Relaxed surfaces of H2Zr6C3In4 (P-3m1)

Miller indices refer to the conventional cell with roughly a = 3.4 Å, c = 26.0 Å. A slab's termination, or an adsorbate's site, needn't be the most stable one. Unless it was free, the lattice is the bulk crystal's, which may come from another functional.

A (10-18) slab (15 C, 10 H, 20 In and 30 Zr atoms), relaxed in r2SCAN with the first 48 atoms held:
75
Lattice="3.3662 0 0 0 34.9338 0 0 0 30.488" pbc="T T F"
In 0 9.357 11.841
Zr 1.683 19.811 12.078
H 0 18.533 12.237
C 0 21.427 12.222
Zr 1.683 22.977 12.307
C 1.683 34.886 12.543
Zr 1.683 11.86 12.78
H 0 16.305 12.85
C 0 13.411 12.865
Zr 1.683 15.026 13.009
In 1.683 29.518 12.951
In 0 25.48 13.246
Zr 1.683 32.673 13.17
In 1.683 7.411 14.011
Zr 0 0.218 14.088
Zr 0 17.865 14.249
In 0 3.373 14.306
H 1.683 16.586 14.407
C 1.683 19.481 14.392
Zr 0 21.031 14.478
C 0 32.939 14.714
Zr 0 9.914 14.95
C 1.683 11.464 15.035
H 1.683 14.359 15.02
In 0 27.572 15.122
Zr 0 13.08 15.179
Zr 0 30.727 15.34
In 1.683 23.534 15.416
In 0 5.465 16.182
Zr 1.683 33.206 16.258
Zr 1.683 15.919 16.419
In 1.683 1.427 16.477
H 0 14.64 16.578
C 0 17.534 16.563
Zr 1.683 19.085 16.648
C 1.683 30.993 16.884
Zr 1.683 7.968 17.121
C 0 9.518 17.206
H 0 12.413 17.191
Zr 1.683 11.134 17.349
In 1.683 25.626 17.292
Zr 1.683 28.78 17.51
In 0 21.588 17.587
Zr 0 31.26 18.429
Zr 0 13.973 18.59
In 0 34.415 18.647
H 1.683 12.694 18.748
C 1.683 15.588 18.733
In 0 13.194 7.571
H 0 20.174 8.345
Zr 1.683 15.733 8.464
C 0 17.287 8.522
Zr 1.683 18.83 8.771
In 1.683 11.392 9.636
H 1.683 20.461 10.009
Zr 0 21.727 9.955
C 1.683 23.348 9.986
Zr 0 24.797 10.216
Zr 0 13.811 10.64
C 1.683 15.365 10.714
H 1.683 18.249 10.665
In 0 31.455 10.817
Zr 0 16.955 10.874
In 1.683 27.287 11.116
Zr 0 34.484 11.189
Zr 0 17.113 18.813
C 0 29.04 19.02
In 0 23.835 19.269
In 1.683 19.631 19.678
Zr 0 26.877 19.79
Zr 1.683 29.446 20.587
In 1.683 32.571 20.771
C 1.683 27.23 21.36
Zr 0 27.781 22.651
In 0 30.819 22.916

A (10-17) slab (15 C, 10 H, 20 In and 30 Zr atoms), relaxed in r2SCAN with the first 30 atoms held:
75
Lattice="3.3662 0 0 1.6831 33.059 0 0 0 27.027" pbc="T T F"
Zr 1.683 21.02 11.638
C 3.366 22.642 11.675
Zr 1.683 24.195 11.658
Zr 3.366 0.867 11.882
H 3.366 19.755 11.88
In 1.683 30.763 11.871
In 3.366 10.573 12.087
In 3.366 26.754 12.431
Zr 1.683 3.401 12.636
In 1.683 6.564 12.646
H 3.366 17.572 12.638
C 3.366 14.685 12.843
Zr 1.683 13.132 12.86
Zr 1.683 16.307 12.88
C 1.683 1.234 13.406
Zr 3.366 19.221 13.931
C 1.683 20.842 13.968
Zr 3.366 22.395 13.952
H 1.683 17.955 14.174
In 3.366 28.964 14.165
Zr 3.366 32.126 14.176
In 1.683 8.774 14.381
In 1.683 24.954 14.724
Zr 3.366 1.602 14.929
In 3.366 4.764 14.94
H 1.683 15.773 14.931
C 1.683 12.886 15.136
Zr 3.366 11.333 15.153
Zr 3.366 14.507 15.174
C 1.683 32.494 15.699
In 3.366 14.146 7.564
H 3.366 21.146 7.89
Zr 1.683 16.723 8.297
C 3.366 18.279 8.256
Zr 1.683 19.835 8.403
C 1.683 4.567 9.06
C 1.683 24.416 9.318
Zr 3.366 22.796 9.393
Zr 3.366 25.876 9.445
H 1.683 21.539 9.533
Zr 1.683 2.597 9.61
In 1.683 12.509 9.745
In 3.366 32.497 9.671
Zr 3.366 5.204 10.139
In 1.683 28.413 10.182
H 1.683 19.375 10.328
In 3.366 8.237 10.6
Zr 3.366 14.957 10.595
C 1.683 16.509 10.569
Zr 3.366 18.103 10.625
C 3.366 3.043 11.069
Zr 1.683 17.416 16.185
Zr 1.683 20.564 16.238
C 3.366 19.013 16.255
In 1.683 27.228 16.433
H 3.366 16.145 16.485
Zr 1.683 30.315 16.451
In 3.366 7.111 16.597
In 3.366 23.036 17.14
In 1.683 2.969 17.197
Zr 3.366 32.844 17.236
Zr 1.683 9.652 17.338
H 3.366 13.97 17.267
Zr 1.683 12.722 17.419
C 3.366 11.113 17.496
C 3.366 30.676 17.954
Zr 3.366 15.655 18.405
Zr 3.366 18.755 18.527
C 1.683 17.204 18.55
In 3.366 25.506 18.588
Zr 3.366 28.588 18.741
H 1.683 14.353 18.926
In 3.366 1.309 19.338
In 1.683 21.272 19.269
Zr 1.683 31.087 19.411
